Relaxed point defects in TiSi17N24 (Pm)

Each is one defect in a periodic cell, named by the atoms that it adds and removes. Nearby atoms may have rearranged, and its site needn't be the most stable one. Unless it was free, the lattice is the bulk crystal's, which may come from another functional.

N in place of one Ti atom (N73Si51Ti2, charge +1), loosely relaxed in r2SCAN:
126
Lattice="3.7941 -8.7861 -6.6121 -7.6283 -8.7861 -0.0231 -3.8342 8.7861 -6.6352" pbc="T T T"
N -2.348 -2.871 -13.012
Si -2.433 -4.35 -12.08
Si -2.395 -1.408 -12.064
Si -5.504 -7.311 -11.701
Si -5.423 -4.398 -11.737
N -6.267 -5.849 -11.259
N -6.422 -8.789 -11.147
N -3.904 -7.348 -11.053
N -3.829 -4.396 -11.051
N -1.039 -4.278 -11.033
N -3.787 -1.486 -11.039
N -0.923 -1.285 -11.001
N -0.919 1.279 -11.003
Si -7.819 -5.927 -10.536
Si -0.187 -2.855 -10.507
N -0.202 -0.001 -10.55
Si -3.619 -10.26 -9.335
Si -3.621 -7.32 -9.332
Si -3.627 -4.39 -9.325
Si -3.635 -1.473 -9.308
Si -3.635 1.474 -9.31
N -0.032 -0.001 -9.016
N -2.783 -8.789 -8.853
N -7.676 -2.928 -8.863
N -2.818 -11.723 -8.829
N -7.64 -5.876 -8.838
N -2.824 -5.857 -8.817
N -0.003 -5.834 -8.812
N -2.81 -2.93 -8.82
N -0.005 -2.906 -8.81
N -2.846 0 -8.827
N -2.812 2.932 -8.829
N 0.005 -8.788 -8.713
N -7.628 -0.008 -8.68
N -5.208 -13.203 -8.624
N -5.21 -10.272 -8.629
N -5.214 -7.323 -8.631
N -5.22 -4.384 -8.626
N -5.217 -1.462 -8.597
N -5.215 1.478 -8.594
Si -6.036 -11.747 -8.169
Si -6.04 -8.799 -8.249
Si -6.042 -5.85 -8.173
Si -6.076 -2.927 -8.179
Si -6.075 2.944 -8.179
Si 1.603 -5.885 -8.132
Si -6.018 0.009 -8.094
Si -1.429 0.001 -7.863
Si -1.413 -11.729 -7.795
Si -1.412 -5.858 -7.79
Si -9.066 -2.922 -7.812
Si -1.407 -2.937 -7.793
Si -9.076 -0.004 -7.771
Si -1.414 2.94 -7.798
Si -1.413 -8.794 -7.747
N -9.08 -4.387 -6.867
N -1.409 -1.45 -6.888
N -1.413 1.455 -6.889
N -1.447 -13.192 -6.838
N -1.446 -10.275 -6.829
N -1.442 -7.313 -6.829
N -1.433 -4.396 -6.839
N -9.157 -1.461 -6.823
N -9.154 1.452 -6.821
N -6.242 -11.788 -6.456
N -6.28 -8.809 -6.51
N -6.253 -5.84 -6.464
N -6.284 -2.932 -6.455
N 1.479 -8.791 -6.398
N 1.487 -5.925 -6.377
N -6.153 0.022 -6.354
N -6.273 2.984 -6.449
Si -6.29 -10.309 -5.542
Si -6.289 -7.312 -5.543
Si -6.242 -4.392 -5.492
Si -6.3 -1.489 -5.482
Si -6.302 1.533 -5.479
Si 1.442 -7.387 -5.429
Si 1.396 -4.445 -5.447
Si -1.561 -10.278 -5.096
Si -1.556 -7.313 -5.096
Si -9.223 -4.398 -5.133
Si -1.599 -4.393 -5.104
Si -9.298 -1.481 -5.09
Si -1.607 -1.463 -5.148
Si -1.61 1.471 -5.148
N -2.441 -2.924 -4.675
N -2.414 0.004 -4.727
N -2.449 2.937 -4.676
N -2.421 -11.735 -4.629
N -2.331 -8.797 -4.65
N -2.414 -5.863 -4.63
N -10.061 -2.944 -4.648
N -4.903 -10.425 -4.522
N -7.65 -7.317 -4.476
N -4.897 -7.231 -4.527
N -4.828 -4.407 -4.471
N -0.02 -1.474 -4.452
N -4.83 -13.289 -4.437
N 0.051 -7.317 -4.405
N -7.629 -4.386 -4.447
N -0.001 -4.405 -4.422
N -4.946 -1.619 -4.436
N -7.698 -1.428 -4.443
N -4.953 1.684 -4.432
Si -4.036 -11.8 -3.957
Si -4.032 -5.853 -3.967
Ti -4.143 0.028 -3.958
Ti -4.087 -8.824 -3.922
Si -4.025 -2.97 -3.94
Si -4.027 3.028 -3.927
Si -7.412 -7.324 -2.757
Si -7.416 -4.404 -2.724
Si 0.203 -4.394 -2.697
Si 0.216 -1.472 -2.734
N -6.565 -8.791 -2.285
N -6.612 -5.867 -2.228
N -3.839 -5.886 -2.23
N -3.8 -2.946 -2.205
N 1.01 -2.93 -2.203
N -1.386 -4.386 -1.984
N -1.36 -1.458 -1.998
N -1.36 1.448 -1.998
Si -2.196 -2.911 -1.522
Si -2.18 -0.005 -1.52
Si -5.226 -5.872 -1.176

N in place of one Ti atom (N73Si51Ti2, charge -1), loosely relaxed in r2SCAN:
126
Lattice="3.7941 -8.7861 -6.6121 -7.6283 -8.7861 -0.0231 -3.8342 8.7861 -6.6352" pbc="T T T"
N -2.5 -2.975 -13.11
Si -2.421 -4.387 -12.098
Si -2.461 -1.559 -12.057
Si -5.456 -7.268 -11.685
Si -5.404 -4.36 -11.741
N -6.226 -5.797 -11.245
N -6.35 -8.664 -11.111
N -3.848 -7.306 -11.05
N -1.017 -4.454 -11.082
N -3.904 -1.479 -11.074
N -3.814 -4.377 -11.05
N -0.858 1.432 -10.967
N -1.329 -1.762 -10.93
Si -0.31 -2.947 -10.551
N -7.703 -8.513 -10.491
Si -7.796 -5.839 -10.541
Si -3.592 -1.476 -9.375
Si -3.639 -10.251 -9.338
Si -3.598 -7.304 -9.333
Si -3.619 -4.382 -9.321
Si -3.617 1.463 -9.31
N -7.59 -8.621 -8.987
N -2.778 -8.785 -8.86
N -7.678 -2.895 -8.851
N -2.831 -11.719 -8.841
N 0.015 -5.883 -8.814
N -7.629 -5.8 -8.834
N -2.8 -5.846 -8.818
N -0.014 -2.972 -8.832
N -2.848 -2.941 -8.761
N -2.827 0.003 -8.825
N -2.813 2.935 -8.815
N 0.024 -8.805 -8.683
N -7.632 0.001 -8.676
N -5.207 -13.211 -8.612
N -5.22 -10.257 -8.611
N -5.172 -7.297 -8.602
N -5.217 -4.378 -8.624
N -5.202 -1.46 -8.611
N -5.212 1.464 -8.611
Si -6.063 -11.747 -8.19
Si -6.031 -8.761 -8.218
Si -6.038 -5.837 -8.172
Si -6.063 -2.913 -8.185
Si -6.068 2.926 -8.187
Si 1.611 -5.901 -8.108
Si -6.01 -0.006 -8.108
Si -1.37 0.02 -7.905
Si -1.417 -11.72 -7.818
Si -1.391 -5.855 -7.794
Si -9.069 -2.903 -7.79
Si -1.399 -2.933 -7.816
Si -9.074 0.008 -7.75
Si -1.402 2.955 -7.795
Si -1.413 -8.79 -7.75
N -1.453 -13.175 -6.851
N -9.088 -4.373 -6.854
N -1.363 -1.439 -6.91
N -1.404 1.467 -6.889
N -1.486 -10.271 -6.847
N -1.44 -7.31 -6.831
N -1.412 -4.397 -6.843
N -9.176 -1.441 -6.799
N -9.135 1.48 -6.82
N -6.235 -11.78 -6.462
N -6.242 -8.799 -6.474
N -6.263 -5.841 -6.46
N -6.304 -2.935 -6.46
N -6.263 2.935 -6.465
N 1.508 -5.94 -6.359
N -6.175 0.002 -6.372
N 1.51 -8.849 -6.349
Si -6.281 -10.305 -5.54
Si -6.284 -7.305 -5.529
Si -6.261 -4.392 -5.498
Si 1.409 -4.444 -5.455
Si -6.34 -1.492 -5.484
Si -6.269 1.503 -5.488
Si 1.526 -7.429 -5.378
Si -1.587 -1.462 -5.177
Si -1.592 1.467 -5.159
Si -1.627 -10.257 -5.113
Si -1.533 -7.309 -5.097
Si -9.248 -4.374 -5.118
Si -1.586 -4.39 -5.116
Si -9.379 -1.428 -5.045
N -2.378 -8.763 -4.68
N -2.44 -2.919 -4.706
N -2.388 -0.005 -4.737
N -2.415 2.917 -4.663
N -2.456 -11.72 -4.647
N -2.403 -5.855 -4.637
N -10.105 -2.938 -4.635
N -4.91 -10.399 -4.507
N -7.642 -7.325 -4.464
N -4.904 -7.202 -4.51
N -4.827 -4.409 -4.504
N -4.963 -1.626 -4.466
N -0.015 -1.483 -4.45
N -4.833 -13.227 -4.432
N 0.07 -7.323 -4.403
N -7.639 -4.382 -4.445
N 0.009 -4.4 -4.427
N -7.729 -1.422 -4.44
N -4.904 1.585 -4.45
Si -4.021 -5.839 -3.974
Si -4.036 -2.971 -3.987
Si -4.047 -11.764 -3.944
Ti -4.104 -8.797 -3.911
Ti -4.103 -0.028 -3.934
Si -3.999 2.941 -3.937
Si -7.413 -7.329 -2.745
Si -7.425 -4.402 -2.723
Si 0.209 -4.399 -2.701
Si 0.208 -1.478 -2.727
N -6.563 -8.794 -2.277
N -3.826 -2.942 -2.265
N -6.611 -5.865 -2.23
N -3.835 -5.871 -2.239
N 1.012 -2.932 -2.197
N -1.392 -4.406 -2.021
N -1.369 -1.484 -1.999
N -1.348 1.428 -1.966
Si -2.232 -2.946 -1.563
Si -2.165 -0.031 -1.457
Si -5.221 -5.859 -1.179

N in place of one Ti atom (N73Si51Ti2, charge -3), loosely relaxed in r2SCAN:
126
Lattice="3.7941 -8.7861 -6.6121 -7.6283 -8.7861 -0.0231 -3.8342 8.7861 -6.6352" pbc="T T T"
N -2.469 -2.909 -13.099
Si -2.381 -4.311 -12.053
Si -2.588 -1.485 -12.08
Si -5.424 -4.393 -11.716
Si -5.546 -7.345 -11.645
N -6.269 -5.832 -11.241
N -4.037 -1.406 -11.153
N -6.19 -8.869 -11.059
N -3.886 -7.318 -11.061
N -0.958 -4.286 -11.096
N -3.816 -4.355 -11.04
N -1.134 1.6 -11.048
N -1.767 -1.839 -10.689
Si -7.91 -5.905 -10.599
Si -0.235 -2.554 -10.466
N -7.375 -9.386 -10.317
Si -3.315 -1.519 -9.578
Si -3.597 1.45 -9.353
Si -3.579 -10.275 -9.346
Si -3.613 -7.314 -9.349
Si -3.623 -4.393 -9.305
N -2.79 -11.753 -8.86
N -7.48 -8.893 -8.91
N -2.757 -8.785 -8.899
N -0.012 -5.852 -8.866
N -7.646 -5.839 -8.868
N -7.648 -2.913 -8.86
N -2.81 -5.863 -8.825
N -0.007 -2.934 -8.782
N -2.785 0.012 -8.84
N -2.838 2.938 -8.793
N 0.019 -8.795 -8.702
N -5.233 -4.401 -8.653
N -2.869 -2.994 -8.674
N -5.145 -1.459 -8.661
N -7.603 0.016 -8.675
N -5.208 -13.191 -8.632
N -5.119 -10.285 -8.563
N -5.168 -7.32 -8.577
N -5.198 1.477 -8.613
Si -6.046 -11.727 -8.164
Si -6.064 -5.852 -8.204
Si -6.007 -2.887 -8.224
Si -6.057 2.931 -8.165
Si -5.959 -8.816 -8.142
Si 1.567 -5.862 -8.15
Si -5.949 -0.028 -8.138
Si -1.321 -0.01 -7.931
Si -1.41 -11.74 -7.809
Si -1.417 -8.787 -7.769
Si -1.392 -5.857 -7.811
Si -1.404 -2.954 -7.775
Si -9.031 -2.92 -7.814
Si -1.397 2.932 -7.824
Si -9.041 0.002 -7.748
N -1.531 -10.273 -6.881
N -9.067 -4.386 -6.879
N -1.391 -1.452 -6.878
N -1.354 1.449 -6.903
N -1.449 -13.187 -6.833
N -1.464 -7.314 -6.85
N -1.412 -4.421 -6.823
N -9.087 -1.463 -6.829
N -9.151 1.453 -6.801
N -6.254 -5.834 -6.472
N -6.239 -2.93 -6.485
N -6.238 -11.751 -6.443
N -6.169 -8.787 -6.402
N 1.463 -8.804 -6.365
N 1.345 -5.861 -6.447
N -6.139 0.024 -6.382
N -6.265 2.988 -6.446
Si -6.28 -10.297 -5.503
Si -6.28 -7.279 -5.51
Si -6.256 -4.378 -5.515
Si 1.394 -4.434 -5.459
Si -6.238 -1.486 -5.517
Si -6.297 1.536 -5.493
Si 1.434 -7.319 -5.408
Si -1.598 -1.456 -5.165
Si -1.587 1.478 -5.174
Si -1.737 -10.249 -5.149
Si -1.612 -7.312 -5.112
Si -9.264 -4.367 -5.148
Si -1.587 -4.4 -5.102
Si -9.194 -1.479 -5.077
N -2.493 -11.738 -4.68
N -2.503 -8.753 -4.747
N -10.076 -2.899 -4.68
N -2.426 -2.925 -4.68
N -2.385 0.017 -4.73
N -2.426 2.93 -4.696
N -2.45 -5.843 -4.64
N -7.648 -7.313 -4.454
N -4.945 -7.152 -4.453
N -7.645 -4.389 -4.464
N -4.843 -4.38 -4.48
N -4.876 -1.59 -4.488
N -7.586 -1.502 -4.45
N -4.928 1.67 -4.465
N -4.851 -13.191 -4.447
N -4.94 -10.404 -4.449
N -0.039 -7.315 -4.43
N 0.001 -4.393 -4.41
N -0.025 -1.47 -4.43
Si -4.016 -2.954 -3.971
Ti -4.111 0.052 -3.952
Si -4.026 3.059 -3.984
Si -4.057 -11.776 -3.941
Ti -4.17 -8.781 -3.884
Si -4.043 -5.811 -3.939
Si -7.419 -7.323 -2.733
Si -7.424 -4.407 -2.741
Si 0.21 -4.399 -2.688
Si 0.213 -1.472 -2.713
N -6.553 -8.79 -2.267
N -6.614 -5.864 -2.215
N -3.836 -5.861 -2.209
N -3.814 -2.938 -2.247
N 1.012 -2.926 -2.178
N -1.393 -4.389 -2.007
N -1.365 -1.46 -1.991
N -1.363 1.454 -1.971
Si -2.222 -2.925 -1.551
Si -2.177 -0.006 -1.46
Si -5.225 -5.874 -1.149

N in place of one Ti atom (N73Si51Ti2, charge -2, atomic moments summing to 0.7 μB), loosely relaxed in r2SCAN:
126
Lattice="3.7941 -8.7861 -6.6121 -7.6283 -8.7861 -0.0231 -3.8342 8.7861 -6.6352" pbc="T T T"
N -2.462 -2.918 -13.096
Si -2.409 -4.336 -12.077
Si -2.556 -1.483 -12.089
Si -5.428 -4.385 -11.719
Si -5.522 -7.308 -11.645
N -6.267 -5.823 -11.233
N -6.24 -8.847 -11.067
N -3.882 -7.322 -11.055
N -0.992 -4.324 -11.085
N -3.999 -1.43 -11.147
N -1.095 1.562 -11.06
N -3.82 -4.362 -11.045
N -1.668 -1.754 -10.713
Si -7.912 -5.907 -10.6
Si -0.3 -2.727 -10.496
N -7.24 -9.397 -10.204
Si -3.35 -1.503 -9.549
Si -3.601 1.46 -9.352
Si -3.586 -10.268 -9.343
Si -3.597 -7.306 -9.344
Si -3.623 -4.39 -9.312
N -2.799 -11.745 -8.86
N -7.459 -8.812 -8.911
N -2.758 -8.783 -8.895
N -0.01 -5.854 -8.86
N -7.645 -5.838 -8.869
N -7.65 -2.909 -8.863
N -2.802 -5.853 -8.831
N -0.006 -2.932 -8.797
N -2.783 0.02 -8.839
N -2.833 2.94 -8.799
N 0.016 -8.795 -8.706
N -2.852 -2.984 -8.709
N -5.141 -1.458 -8.656
N -7.605 0.012 -8.67
N -5.211 -13.187 -8.635
N -5.131 -10.267 -8.556
N -5.153 -7.302 -8.571
N -5.226 -4.393 -8.648
N -5.199 1.476 -8.613
Si -6.045 -11.726 -8.167
Si -6.064 -5.838 -8.199
Si -6.012 -2.887 -8.221
Si -6.06 2.93 -8.176
Si -5.921 -8.782 -8.106
Si 1.572 -5.864 -8.146
Si -5.952 -0.025 -8.135
Si -1.335 -0.008 -7.916
Si -1.414 -11.736 -7.81
Si -1.414 -8.787 -7.765
Si -1.392 -5.856 -7.807
Si -1.402 -2.952 -7.783
Si -9.036 -2.921 -7.82
Si -9.047 0.003 -7.752
Si -1.396 2.938 -7.825
N -1.523 -10.272 -6.874
N -9.071 -4.384 -6.877
N -1.376 -1.451 -6.888
N -1.349 1.45 -6.907
N -1.454 -13.185 -6.834
N -1.465 -7.312 -6.849
N -1.415 -4.414 -6.83
N -9.108 -1.463 -6.829
N -9.161 1.451 -6.793
N -6.259 -5.831 -6.469
N -6.255 -2.925 -6.481
N -6.269 2.974 -6.452
N -6.242 -11.747 -6.449
N -6.181 -8.782 -6.397
N 1.459 -8.804 -6.372
N 1.353 -5.861 -6.442
N -6.145 0.016 -6.379
Si -6.281 -10.3 -5.498
Si -6.283 -7.271 -5.503
Si -6.26 -4.375 -5.512
Si 1.388 -4.429 -5.462
Si -6.26 -1.489 -5.508
Si -6.295 1.525 -5.496
Si 1.449 -7.323 -5.413
Si -1.598 -1.458 -5.167
Si -1.592 1.472 -5.175
Si -1.711 -10.25 -5.142
Si -1.599 -7.311 -5.11
Si -9.272 -4.373 -5.148
Si -1.592 -4.397 -5.106
Si -9.227 -1.495 -5.096
N -2.485 -11.73 -4.675
N -2.475 -8.757 -4.732
N -10.114 -2.908 -4.682
N -2.434 -2.921 -4.69
N -2.394 0.012 -4.74
N -2.437 2.924 -4.705
N -2.445 -5.845 -4.641
N -4.931 -10.399 -4.456
N -7.653 -7.309 -4.455
N -4.938 -7.164 -4.458
N -7.656 -4.38 -4.465
N -4.847 -4.384 -4.478
N -4.901 -1.597 -4.475
N -4.935 1.655 -4.46
N -4.854 -13.197 -4.449
N -0.022 -7.315 -4.43
N -0.004 -4.389 -4.414
N -7.63 -1.485 -4.449
N -0.026 -1.468 -4.433
Si -4.022 -2.957 -3.971
Ti -4.115 0.036 -3.952
Si -4.026 3.025 -3.974
Si -4.055 -11.778 -3.946
Ti -4.152 -8.782 -3.885
Si -4.042 -5.815 -3.944
Si -7.423 -7.322 -2.734
Si -7.426 -4.404 -2.741
Si 0.207 -4.397 -2.693
Si 0.21 -1.472 -2.715
N -6.557 -8.789 -2.267
N -6.617 -5.863 -2.218
N -3.841 -5.868 -2.212
N -3.817 -2.939 -2.247
N 1.012 -2.926 -2.185
N -1.395 -4.391 -2.011
N -1.37 -1.462 -1.995
N -1.366 1.454 -1.975
Si -2.223 -2.927 -1.554
Si -2.179 -0.006 -1.466
Si -5.231 -5.871 -1.152

N in place of one Si atom (N73Si50Ti3, charge +1), loosely relaxed in r2SCAN:
126
Lattice="3.7941 -8.7861 -6.6121 -7.6283 -8.7861 -0.0231 -3.8342 8.7861 -6.6352" pbc="T T T"
N -2.469 -2.911 -13.065
Si -2.462 -4.381 -12.114
Si -2.46 -1.484 -12.068
Si -5.485 -7.312 -11.719
Si -5.456 -4.399 -11.727
N -6.265 -8.796 -11.313
N -3.884 -7.299 -11.058
N -6.278 -5.843 -11.139
N -3.849 -4.398 -11.066
N -1.056 -4.382 -11.083
N -3.857 -1.472 -11.053
N -1.112 -1.588 -11.023
N -1.055 1.866 -10.957
N -8.033 -5.784 -10.544
Si -0.231 -2.964 -10.549
Ti -0.343 0.066 -10.518
Si -3.618 -10.262 -9.339
Si -3.622 -7.319 -9.341
Si -3.627 -4.392 -9.341
Si -3.625 -1.47 -9.335
Si -3.646 1.47 -9.321
N -7.729 -5.829 -9.055
N -2.77 -8.787 -8.865
N -0.03 -5.86 -8.852
N -2.769 0.008 -8.881
N -2.821 -11.727 -8.844
N -2.827 -5.854 -8.826
N -7.645 -2.949 -8.831
N -2.822 -2.934 -8.825
N -0.013 -2.941 -8.826
N -2.872 2.938 -8.823
N -5.214 -13.187 -8.663
N -7.608 -8.785 -8.712
N -5.225 -4.383 -8.657
N -7.637 0.004 -8.721
N -5.195 -10.263 -8.599
N 0.041 -8.792 -8.624
N -5.214 -7.341 -8.629
N -5.202 -1.453 -8.599
N -5.221 1.463 -8.604
Si -6.08 -5.855 -8.32
Si -6.039 -11.737 -8.182
Si 1.576 -5.856 -8.197
Si -6.043 -2.925 -8.171
Si -6.078 2.938 -8.192
Si -5.999 -8.806 -8.108
Si -6.033 0.002 -8.114
Si -1.431 -11.731 -7.799
Si -1.419 -5.857 -7.801
Si -9.055 -2.929 -7.818
Si -1.415 -2.94 -7.799
Si -9.067 0.007 -7.773
Si -1.423 -0.005 -7.754
Si -1.463 2.942 -7.847
Si -1.421 -8.791 -7.734
N -9.074 -4.404 -6.895
N -9.108 -1.474 -6.86
N -1.448 1.492 -6.873
N -1.479 -13.191 -6.834
N -1.48 -10.277 -6.829
N -1.46 -7.307 -6.826
N -1.438 -4.398 -6.843
N -1.457 -1.482 -6.84
N -9.139 1.485 -6.846
N -6.34 -5.853 -6.573
N 1.395 -5.835 -6.46
N -6.258 -2.93 -6.463
N -6.277 2.952 -6.468
N -6.2 -11.774 -6.442
N -6.151 -8.824 -6.376
N -6.193 0.005 -6.384
N 1.591 -8.723 -6.268
Si -6.27 -10.323 -5.476
Si -6.291 -7.287 -5.543
Si -6.262 -4.406 -5.546
Si 1.382 -4.432 -5.467
Si -6.282 -1.492 -5.488
Si -6.297 1.506 -5.498
Si 1.378 -7.203 -5.437
Si -9.235 -4.401 -5.152
Si -1.613 -10.268 -5.102
Si -1.602 -7.312 -5.099
Si -1.598 -4.393 -5.109
Si -9.245 -1.482 -5.131
Si -1.612 -1.476 -5.11
Si -1.612 1.483 -5.132
N -2.397 -8.79 -4.671
N -10.069 -2.945 -4.681
N -2.395 0.007 -4.702
N -2.451 2.935 -4.668
N -2.441 -11.735 -4.635
N -2.421 -5.85 -4.628
N -2.436 -2.938 -4.643
N -7.652 -7.304 -4.475
N -4.915 -7.177 -4.525
N -7.633 -4.404 -4.482
N -4.844 -4.407 -4.518
N -4.913 -1.599 -4.46
N -4.934 1.604 -4.462
N -4.785 -13.351 -4.358
N -4.917 -10.496 -4.437
N 0.003 -7.299 -4.411
N 0.013 -4.396 -4.422
N -7.659 -1.469 -4.441
N -0.025 -1.489 -4.42
Si -4.04 -5.827 -3.968
Si -4.044 -2.977 -3.964
Si -4.045 2.968 -3.964
Si -3.99 -11.814 -3.893
Ti -4.15 -8.814 -3.944
Ti -4.107 0.005 -3.888
Si -7.411 -7.313 -2.756
Si -7.417 -4.397 -2.758
Si 0.181 -4.382 -2.689
Si 0.209 -1.47 -2.701
N -6.569 -8.783 -2.278
N -6.612 -5.853 -2.248
N -3.841 -5.859 -2.24
N -3.834 -2.943 -2.234
N 1.012 -2.935 -2.195
N -1.406 -4.38 -2
N -1.353 1.468 -1.976
N -1.359 -1.451 -1.943
Si -2.238 -2.915 -1.546
Si -2.141 0.019 -1.432
Si -5.231 -5.854 -1.192

N in place of one Si atom (N73Si50Ti3, charge -1), loosely relaxed in r2SCAN:
126
Lattice="3.7941 -8.7861 -6.6121 -7.6283 -8.7861 -0.0231 -3.8342 8.7861 -6.6352" pbc="T T T"
N -2.459 -2.932 -13.073
Si -2.453 -4.393 -12.117
Si -2.445 -1.492 -12.093
Si -5.432 -4.387 -11.761
Si -5.416 -7.295 -11.725
N -6.217 -8.776 -11.341
N -6.276 -5.834 -11.318
N -3.825 -7.291 -11.073
N -3.837 -4.379 -11.073
N -1.03 -4.394 -11.114
N -1.09 -1.582 -11.057
N -3.832 -1.468 -11.052
N -1.103 1.584 -11.039
Si -7.851 -5.828 -10.59
Si -0.244 -2.965 -10.563
Ti -0.227 0.01 -10.41
Si -3.717 -10.137 -9.269
Si -3.66 -7.245 -9.323
Si -3.634 -4.379 -9.338
Si -3.6 -1.46 -9.334
Si -3.597 1.475 -9.322
N -2.777 -8.734 -8.858
N -7.654 -5.844 -8.881
N -2.753 -5.799 -8.872
N -7.649 -2.912 -8.873
N -2.71 0.008 -8.861
N -2.909 -11.651 -8.788
N -0.004 -5.863 -8.846
N -0.059 -2.974 -8.842
N -2.821 -2.919 -8.825
N -2.823 2.941 -8.802
N 0.016 -8.777 -8.685
N -5.164 -7.179 -8.696
N -7.61 0.009 -8.705
N -5.238 -13.173 -8.62
N -7.466 -8.923 -8.582
N -5.217 -4.333 -8.635
N -5.18 -1.436 -8.593
N -5.185 1.462 -8.594
N -5.335 -10.213 -8.501
Si -6.016 -5.866 -8.24
Si 1.587 -5.866 -8.16
Si -6.05 -2.906 -8.176
Si -6.07 2.928 -8.205
Si -6.12 -11.725 -8.135
Si -6.008 0.007 -8.099
Si -1.462 -11.692 -7.808
N -6.411 -9.472 -7.835
Si -1.427 -8.764 -7.756
Si -1.402 -5.841 -7.81
Si -9.033 -2.932 -7.823
Si -1.432 -2.947 -7.791
Si -9.044 0.01 -7.768
Si -1.39 2.937 -7.807
Si -1.381 -0.031 -7.707
N -1.458 -13.164 -6.868
N -9.065 -4.391 -6.868
N -9.087 -1.477 -6.858
N -9.093 1.493 -6.865
N -1.46 -10.246 -6.837
N -1.443 -7.291 -6.832
N -1.443 -4.397 -6.829
N -1.472 -1.505 -6.805
N -1.437 1.474 -6.845
N -6.224 -8.93 -6.504
N -6.294 -5.823 -6.507
N -6.298 -2.923 -6.453
N -6.271 2.948 -6.485
N -6.3 -11.8 -6.425
N 1.478 -8.789 -6.361
N 1.39 -5.882 -6.432
N -6.17 -0.003 -6.369
Si -6.258 -7.32 -5.653
Si -6.308 -10.358 -5.481
Si -6.27 -4.401 -5.516
Si 1.382 -4.444 -5.451
Si -6.31 -1.495 -5.459
Si -6.271 1.509 -5.5
Si 1.385 -7.314 -5.448
Si -1.585 -10.26 -5.107
Si -1.584 -7.311 -5.106
Si -9.226 -4.388 -5.134
Si -1.598 -4.405 -5.097
Si -9.245 -1.47 -5.128
Si -1.613 -1.494 -5.08
Si -1.583 1.47 -5.114
N -2.432 -11.715 -4.658
N -2.368 -8.787 -4.677
N -10.067 -2.936 -4.668
N -2.378 -0.003 -4.679
N -4.903 -7.221 -4.574
N -2.43 -5.862 -4.64
N -2.443 -2.955 -4.627
N -2.413 2.931 -4.647
N -4.833 -13.19 -4.469
N -4.921 -10.405 -4.479
N -7.599 -7.35 -4.506
N -4.85 -4.411 -4.498
N -4.923 -1.622 -4.466
N -4.883 1.615 -4.502
N 0.001 -7.32 -4.405
N -7.637 -4.382 -4.446
N -0.004 -4.426 -4.406
N -7.682 -1.454 -4.396
N -0.031 -1.509 -4.391
Si -4.026 -11.759 -3.959
Si -4.049 -5.849 -3.998
Si -4.049 -2.985 -3.957
Si -4.019 2.969 -3.956
Ti -4.105 -8.8 -3.935
Ti -4.119 -0.002 -3.93
Si -7.392 -7.312 -2.774
Si -7.452 -4.355 -2.719
Si 0.199 -4.395 -2.683
Si 0.211 -1.475 -2.681
N -6.562 -8.784 -2.261
N -3.835 -5.876 -2.267
N -6.619 -5.831 -2.246
N -3.852 -2.937 -2.234
N 1.01 -2.937 -2.175
N -1.405 -4.387 -2.007
N -1.375 -1.465 -1.965
N -1.345 1.459 -1.997
Si -2.248 -2.928 -1.549
Si -2.173 0.005 -1.48
Si -5.22 -5.844 -1.204
